Relaxed structures from a DFT study of an ordered monolayer of the carboxylic acid C7H6O2 (R-COOH → RCOO* + ½ H2, R = phenyl) on bare W(110)

They can include metastable forms, forms that only their symmetry keeps from distorting, and reference structures, such as a clean host or a free molecule. Many lattices were held, and may come from another functional. Learned potentials proposed many of the starting structures, and made any amorphous part.

A slab (14 C, 10 H, 4 O and 24 W atoms), relaxed in rev-vdW-DF2 with the first 12 atoms held:
52
Lattice="-8.2133 0 0 -0.9126 -5.1624 0 0 0 30" pbc="T T F"
W -8.213 -3.872 1
W -5.476 -3.872 1
W -2.738 -3.872 1
W -6.388 -1.291 1
W -3.65 -1.291 1
W -0.913 -1.291 1
W -7.301 -2.581 3.235
W -4.563 -2.581 3.235
W -1.825 -2.581 3.235
W -5.476 0 3.235
W -2.738 0 3.235
W 0 0 3.235
W -8.208 -3.863 5.481
W -5.478 -3.873 5.464
W -2.763 -3.875 5.466
W -6.381 -1.298 5.504
W -3.656 -1.295 5.51
W -0.913 -1.285 5.493
W -9.105 -5.131 7.636
W -3.625 -5.15 7.683
W -6.352 -5.116 7.717
W -4.594 -2.607 7.736
W -1.831 -2.638 7.686
W -7.284 -2.543 7.697
O -7.961 -1.282 9.343
O -2.118 -1.238 9.351
C -0.943 -1.98 9.616
O -4.76 -2.346 9.797
O -5.28 -0.161 9.778
C -5.005 -1.243 10.418
H -2.436 -4.104 10.478
C -0.95 -2.617 10.969
C -1.804 -3.685 11.268
H -7.681 -1.257 11.748
C -4.954 -1.205 11.885
H -6.605 -4.339 12.013
C -8.347 -2.088 11.979
H -4.263 -3.234 12.052
C -1.859 -4.2 12.563
C -4.525 -2.331 12.6
C -5.336 -0.042 12.575
H -2.534 -5.032 12.784
C -8.414 -2.595 13.277
C -1.063 -3.653 13.572
C -4.429 -2.284 13.987
C -5.268 -0.014 13.965
H -7.783 -2.156 14.055
H -6.485 -4.275 14.5
H -4.067 -3.157 14.534
H -1.109 -4.062 14.585
C -4.801 -1.126 14.674
H -4.734 -1.09 15.765

A slab (14 C, 10 H, 4 O and 24 W atoms), relaxed in rev-vdW-DF2 with the first 12 atoms held:
52
Lattice="0 7.7436 0 -5.4756 0 0 0 0 30" pbc="T T F"
W -4.563 1.291 1
W -1.825 1.291 1
W -2.738 3.872 1
W 0 3.872 1
W -3.65 6.453 1
W -0.913 6.453 1
W -2.738 0 3.235
W 0 0 3.235
W -3.65 2.581 3.235
W -0.913 2.581 3.235
W -4.563 5.162 3.235
W -1.825 5.162 3.235
W -4.548 1.28 5.484
W -1.84 1.301 5.484
W -2.756 3.887 5.496
W -0.006 3.871 5.486
W -3.631 6.437 5.496
W -0.906 6.454 5.486
W -5.475 0.001 7.596
W -0.912 2.579 7.596
W -2.709 0.014 7.742
W -3.678 2.567 7.742
W -4.577 5.171 7.761
W -1.809 5.154 7.76
O -2.854 0.218 9.825
O -3.531 2.362 9.824
O -2.068 5.118 9.819
O -4.317 5.205 9.821
C -3.192 1.29 10.448
C -3.192 5.162 10.443
C -3.19 1.292 11.92
C -3.189 5.163 11.913
H -1.242 4.247 12.047
H -1.402 0.089 12.059
H -4.978 2.495 12.06
H -5.134 6.079 12.057
C -2.178 0.617 12.619
C -4.201 1.969 12.62
C -2.086 4.648 12.613
C -4.287 5.678 12.618
C -2.166 0.644 14.011
C -4.209 1.946 14.012
C -2.093 4.637 14.005
C -4.271 5.693 14.01
H -1.247 4.209 14.547
H -1.364 0.14 14.556
H -5.009 2.451 14.557
H -5.114 6.122 14.557
C -3.186 1.296 14.709
C -3.18 5.166 14.706
H -3.185 1.298 15.802
H -3.176 5.168 15.8

A slab (14 C, 10 H, 4 O and 24 W atoms), relaxed in rev-vdW-DF2 with the first 12 atoms held:
52
Lattice="5.4756 7.7436 0 -3.6504 2.5812 0 0 0 30" pbc="T T F"
W -1.825 1.291 1
W 0.913 1.291 1
W 0 3.872 1
W 2.738 3.872 1
W 1.825 6.453 1
W 4.563 6.453 1
W 0 0 3.235
W -0.913 2.581 3.235
W 1.825 2.581 3.235
W 0.913 5.162 3.235
W 3.65 5.162 3.235
W 2.738 7.744 3.235
W -1.819 1.29 5.455
W -2.736 3.867 5.455
W 0.007 3.879 5.499
W 2.731 3.87 5.503
W 1.825 6.461 5.503
W 0.91 9.026 5.498
W 0.001 0.029 7.594
W -0.94 2.574 7.594
W 0.904 5.154 7.743
W 3.656 5.175 7.742
W -1.846 5.121 7.753
W 2.772 7.778 7.751
O 1.5 2.733 9.799
O 0.945 4.912 9.817
O 0.248 7.797 9.816
O 2.486 8.003 9.796
C 1.116 3.792 10.426
C 1.362 8.01 10.424
H 1.078 1.533 11.918
C 0.813 3.681 11.86
C 1.366 8.336 11.858
H 3.478 8.808 11.911
H 2.905 5.393 12.087
H 0.442 5.79 12.083
C 0.835 2.428 12.497
C 2.555 8.738 12.492
C 0.493 4.831 12.598
C 3.827 5.67 12.599
C 0.566 2.343 13.861
C 2.546 9.025 13.855
C 0.246 4.743 13.964
C 3.83 5.937 13.964
H -2.002 1.588 14.342
H 0.592 1.369 14.352
H 0 5.647 14.527
H 2.897 5.866 14.529
C 0.285 3.497 14.599
C 1.366 8.904 14.596
H 0.086 3.425 15.672
H 1.37 9.122 15.668

A slab (14 C, 10 H, 4 O and 28 W atoms), relaxed in rev-vdW-DF2 with the first 14 atoms held:
56
Lattice="0 7.7436 0 -6.3882 2.5812 0 0 0 30" pbc="T T F"
W -1.825 1.291 1
W -5.476 3.872 1
W -2.738 3.872 1
W 0 3.872 1
W -3.65 6.453 1
W -0.913 6.453 1
W -4.563 9.034 1
W 0 0 3.235
W -3.65 2.581 3.235
W -0.913 2.581 3.235
W -4.563 5.162 3.235
W -1.825 5.162 3.235
W -5.476 7.744 3.235
W -2.738 7.744 3.235
W -1.825 1.291 5.541
W -5.474 3.869 5.493
W -2.725 3.851 5.495
W -3.657 6.45 5.46
W -6.381 6.455 5.459
W -0.926 6.475 5.495
W -4.565 9.037 5.492
W -4.562 5.18 7.616
W -1.825 5.164 7.58
W -5.475 7.73 7.614
W -3.671 2.616 7.779
W -0.868 2.602 7.76
W -2.781 7.725 7.764
W -6.368 10.293 7.782
O -3.403 2.718 9.84
O -1.156 2.75 9.807
O -2.497 7.603 9.811
O -0.251 7.638 9.843
C -2.273 2.822 10.449
C -1.38 7.564 10.456
C -2.238 3.095 11.89
C -1.414 7.39 11.913
H -0.112 2.749 12.049
H -4.343 3.544 12.001
H -3.542 7.737 12.052
H -5.694 9.546 12.053
C -1.023 3.01 12.593
C -3.415 3.451 12.567
C -0.233 7.1 12.614
C -2.627 7.528 12.611
C -3.38 3.689 13.939
C -1 3.243 13.964
C -0.259 6.983 14.001
C -2.642 7.418 13.998
H -0.057 3.166 14.511
H -4.298 3.968 14.464
H -3.583 7.54 14.541
H -5.725 9.341 14.544
C -2.177 3.576 14.641
C -1.46 7.153 14.696
H -2.154 3.759 15.718
H -1.477 7.069 15.785

A slab (14 C, 10 H, 4 O and 28 W atoms), relaxed in rev-vdW-DF2 with the first 14 atoms held:
56
Lattice="-9.1259 2.5812 0 -0.9126 -5.1624 0 0 0 30" pbc="T T F"
W -2.738 -3.872 1
W -9.126 -1.291 1
W -6.388 -1.291 1
W -3.65 -1.291 1
W -0.913 -1.291 1
W -7.301 1.291 1
W -4.563 1.291 1
W -7.301 -2.581 3.235
W -4.563 -2.581 3.235
W -1.825 -2.581 3.235
W -8.213 0 3.235
W -5.476 0 3.235
W -2.738 0 3.235
W 0 0 3.235
W -2.724 -3.889 5.478
W -9.14 -1.266 5.506
W -6.398 -1.276 5.48
W -3.637 -1.307 5.486
W -0.917 -1.291 5.507
W -7.311 1.311 5.47
W -4.55 1.276 5.476
W -7.264 -2.615 7.6
W -4.586 -2.603 7.617
W -5.491 -0.021 7.632
W -1.853 -2.56 7.746
W -9.994 -2.542 7.734
W -2.758 0.012 7.747
W -8.218 -0.024 7.766
O -9.638 -2.34 9.802
O -2.062 -2.336 9.825
O -8.28 -0.517 9.801
O -2.682 -0.177 9.805
C -8.834 -1.523 10.395
C -2.421 -1.264 10.441
C -8.435 -1.815 11.781
H -6.788 -0.413 11.755
C -2.583 -1.274 11.903
H -3.474 0.697 11.96
H -1.755 -3.252 12.138
H -9.051 1.849 12.064
C -7.321 -1.165 12.343
C -9.118 -2.796 12.521
C -3.145 -0.16 12.553
C -2.165 -2.384 12.654
C -6.902 -1.498 13.629
C -7.8 2.062 13.816
C -3.27 -0.16 13.941
C -2.27 -2.366 14.043
H -6.022 -1.008 14.053
C -7.599 -2.458 14.37
H -3.706 0.708 14.441
H -8.343 1.305 14.387
H -1.924 -3.228 14.619
C -2.822 -1.254 14.689
H -7.271 -2.71 15.382
H -2.906 -1.242 15.779

A slab (14 C, 10 H, 4 O and 28 W atoms), relaxed in rev-vdW-DF2 with the first 14 atoms held:
56
Lattice="4.563 10.3248 0 -3.6504 2.5812 0 0 0 30" pbc="T T F"
W -1.825 1.291 1
W -2.738 3.872 1
W 0 3.872 1
W -0.913 6.453 1
W 1.825 6.453 1
W 0.913 9.034 1
W 3.65 9.034 1
W 0 0 3.235
W -0.913 2.581 3.235
W -1.825 5.162 3.235
W 0.913 5.162 3.235
W 0 7.744 3.235
W 2.738 7.744 3.235
W 1.825 10.325 3.235
W -2.741 3.874 5.461
W -0.003 3.874 5.46
W 1.822 6.45 5.51
W -0.907 6.459 5.508
W 0.921 9.028 5.459
W 3.656 9.038 5.511
W 2.732 11.609 5.508
W -0.883 2.589 7.603
W -1.828 5.132 7.602
W 2.721 7.756 7.604
W 0.016 0.041 7.773
W 0.881 5.136 7.774
W 0.025 7.751 7.763
W 1.821 10.299 7.767
O -3.357 2.413 9.82
O 1.169 4.933 9.815
O -0.253 7.796 9.833
O 1.667 10.54 9.833
C -1.359 7.564 10.448
C 1.514 11.658 10.452
H 0.207 4.154 11.94
C -1.354 7.293 11.891
C 1.735 11.727 11.902
H -2.987 3.559 11.975
H 0.74 7.752 12.119
H 1.979 9.596 12.106
C 1.123 4.266 12.526
C -2.813 2.648 12.554
C -0.17 7.441 12.634
C 1.959 10.55 12.636
C -2.585 2.706 13.927
C 1.14 3.98 13.888
C -0.167 7.168 13.999
C 2.169 10.616 14.01
H 0.223 3.637 14.375
H -2.577 3.676 14.429
C -1.335 6.727 14.629
H 0.758 7.273 14.571
H 2.351 9.699 14.576
C 2.179 11.855 14.658
H -2.213 1.58 15.737
H -1.327 6.504 15.699

A slab (7 C, 5 H, 2 O and 16 W atoms), relaxed in rev-vdW-DF2 with the first 8 atoms held:
30
Lattice="-5.4756 0 0 -0.9126 -5.1624 0 0 0 30" pbc="T T F"
W -5.476 -3.872 1
W -2.738 -3.872 1
W -3.65 -1.291 1
W -0.913 -1.291 1
W -4.563 -2.581 3.235
W -1.825 -2.581 3.235
W -2.738 0 3.235
W 0 0 3.235
W -5.473 -3.879 5.511
W -2.736 -3.869 5.506
W -3.67 -1.299 5.463
W -0.915 -1.278 5.483
W -4.522 -2.528 7.691
W -1.754 -2.548 7.673
W -2.77 -0.04 7.694
W -0.007 0 7.701
O -3.922 -3.772 9.336
O -1.564 -3.896 9.368
C -2.793 -4.534 9.629
H -5.558 -1.162 10.613
C -1.969 -0.133 10.9
C -0.957 -1.037 11.26
H -4.794 -4.453 11.448
C -4.005 -5.153 11.73
C -1.08 -1.802 12.417
H -5.77 -2.517 12.674
C -3.199 -0.746 12.898
C -2.202 -1.663 13.239
H -4.077 -0.626 13.536
H -2.3 -2.273 14.14

A slab (7 C, 5 H, 2 O and 16 W atoms), relaxed in rev-vdW-DF2 with the first 8 atoms held:
30
Lattice="-5.4756 0 0 -0.9126 -5.1624 0 0 0 30" pbc="T T F"
W -5.476 -3.872 1
W -2.738 -3.872 1
W -3.65 -1.291 1
W -0.913 -1.291 1
W -4.563 -2.581 3.235
W -1.825 -2.581 3.235
W -2.738 0 3.235
W 0 0 3.235
W -5.492 -3.871 5.507
W -2.739 -3.868 5.521
W -3.656 -1.318 5.461
W -0.914 -1.292 5.472
W -4.575 -2.498 7.676
W -5.407 -0.032 7.686
W -2.753 -0.016 7.655
W -1.771 -2.541 7.778
O -1.469 -4.063 9.32
O -3.31 -2.787 9.316
C -2.914 -4.177 9.5
C -3.308 -4.776 10.799
H -0.75 -1.024 10.811
H -5.043 -3.508 11.058
C -1.655 -0.687 11.325
C -4.462 -4.338 11.467
C -2.073 -1.319 12.493
C -4.873 -4.975 12.637
H -1.494 -2.157 12.891
H -5.781 -4.639 13.144
C -3.231 -0.89 13.149
H -3.567 -1.398 14.056

A slab (7 C, 5 H, 2 O and 16 W atoms), relaxed in rev-vdW-DF2 with the first 8 atoms held:
30
Lattice="-5.4756 0 0 -0.9126 -5.1624 0 0 0 30" pbc="T T F"
W -5.476 -3.872 1
W -2.738 -3.872 1
W -3.65 -1.291 1
W -0.913 -1.291 1
W -4.563 -2.581 3.235
W -1.825 -2.581 3.235
W -2.738 0 3.235
W 0 0 3.235
W -5.475 -3.872 5.468
W -2.738 -3.872 5.491
W -3.663 -1.282 5.496
W -0.899 -1.299 5.495
W -3.64 -5.158 7.609
W -1.835 -2.587 7.609
W -0.924 -5.155 7.774
W -4.554 -2.591 7.774
O -4.738 -2.379 9.838
O -5.306 -0.206 9.834
C -5.025 -1.293 10.467
C -5.035 -1.29 11.935
H -1.394 -4.503 12.066
H -4.117 -3.239 12.091
C -4.516 -2.386 12.646
C -0.089 -0.189 12.632
C -4.519 -2.374 14.038
C -0.103 -0.193 14.024
H -1.427 -4.499 14.563
H -4.115 -3.227 14.588
C -5.053 -1.281 14.729
H -5.058 -1.276 15.822
